Relaxed structures: P63/mmc GaS(0001) on P-3m1 SrMg2N2(0001)

1 cell of GaS(0001) on 1 of SrMg2N2(0001), with [1-210] along [11-20]; the film is strained by +0.7% and +0.7% in the plane and −0.1% along its normal. The learned potential PET-MAD placed the film on the substrate, for up to three pairs of terminations. DFT then relaxed up to 6 Å on each side of the interface, with the rest of the substrate held and the rest of the film rigid, and the same atoms of each slab alone.

The interface (6 Ga, 6 Mg, 6 N, 6 S and 3 Sr atoms), relaxed in r2SCAN+rVV10:
27
Lattice="3.6027 0 0 -1.8013 3.12 0 0 0 53.76" pbc="T T F"
Mg 1.801 1.041 6.814
N 0 2.079 7.398
Sr 0.009 0.006 9.168
N 1.803 1.04 10.959
Mg 0 2.08 11.508
Mg 1.801 1.04 13.162
N 0 2.08 13.723
Sr 0 0 15.502
N 1.801 1.04 17.281
Mg 0 2.08 17.842
Mg 1.801 1.04 19.505
N 0.001 2.08 20.055
Sr 0.002 0 21.856
N 1.803 1.041 23.576
Mg 0.003 2.08 24.202
S 0.002 2.086 26.916
Ga -0.002 0.008 27.992
Ga -0.001 0.008 30.429
S 0.002 2.087 31.481
S 0.006 0.002 34.639
Ga 0.006 2.082 35.703
Ga 0.006 2.082 38.142
S 0.006 0.002 39.206
S 0.003 2.087 42.365
Ga 0.004 0.008 43.431
Ga 0 0.008 45.877
S 0 2.089 46.947

The strained slab of P63/mmc GaS(0001) alone (6 Ga and 6 S atoms), relaxed in r2SCAN+rVV10:
12
Lattice="3.6027 0 0 -1.8013 3.12 0 0 0 33.6" pbc="T T F"
S -0.004 2.09 6.778
Ga -0.003 0.009 7.848
Ga 0.001 0.009 10.292
S 0.001 2.091 11.355
S 0.005 0.007 14.514
Ga 0.005 2.087 15.578
Ga 0.005 2.086 18.017
S 0.005 0.006 19.081
S 0.002 2.091 22.24
Ga 0.003 0.013 23.305
Ga -0.001 0.013 25.752
S -0.001 2.093 26.822
